Relaxed structures: AgVOSe

The amount of N in AgVOSe was varied, by putting it in place of one O atom in cells of 32 and 16 atoms. In each cell the atoms and the lattice relaxed.

N substituting for O in AgVOSe (Pmm2), 25% N, spin-polarized, relaxed in r2SCAN (VASP):
16
Lattice="6.959 0 0 0 -7.6128 0 -3.4795 -3.8064 -5.5631" pbc="T T T"
Se -0.007 -9.522 -4.386
Se 3.487 -9.522 -4.386
Se -0.007 -5.704 -4.386
Se 3.487 -5.704 -4.386
Ag 1.74 -5.7 -2.432
Ag 5.219 -5.429 -2.408
Ag 5.219 -2.184 -2.408
Ag 1.74 -1.913 -2.432
O 1.74 -7.613 -1.056
O 5.219 -7.613 -1.113
O 1.74 -3.806 -1.053
N 5.219 -3.806 -0.926
V -0.028 -7.613 -0.361
V 3.507 -7.613 -0.361
V -0.002 -3.806 -0.311
V 3.482 -3.806 -0.311

N substituting for O in AgVOSe (Pmm2), 25% N, spin-polarized, relaxed in PBEsol (VASP):
16
Lattice="6.9169 0 0 0 -7.3794 0 -3.4584 -3.6897 -5.5342" pbc="T T T"
Se -0.009 -9.224 -4.345
Se 3.467 -9.224 -4.345
Se -0.009 -5.535 -4.345
Se 3.467 -5.535 -4.345
Ag 1.729 -5.572 -2.433
Ag 5.188 -5.228 -2.407
Ag 5.188 -2.151 -2.407
Ag 1.729 -1.807 -2.433
O 5.188 -7.379 -1.109
O 1.729 -3.69 -1.091
O 1.729 -7.379 -0.974
N 5.188 -3.69 -0.882
V -0.04 -7.379 -0.375
V 3.498 -7.379 -0.375
V 0.014 -3.69 -0.339
V 3.444 -3.69 -0.339
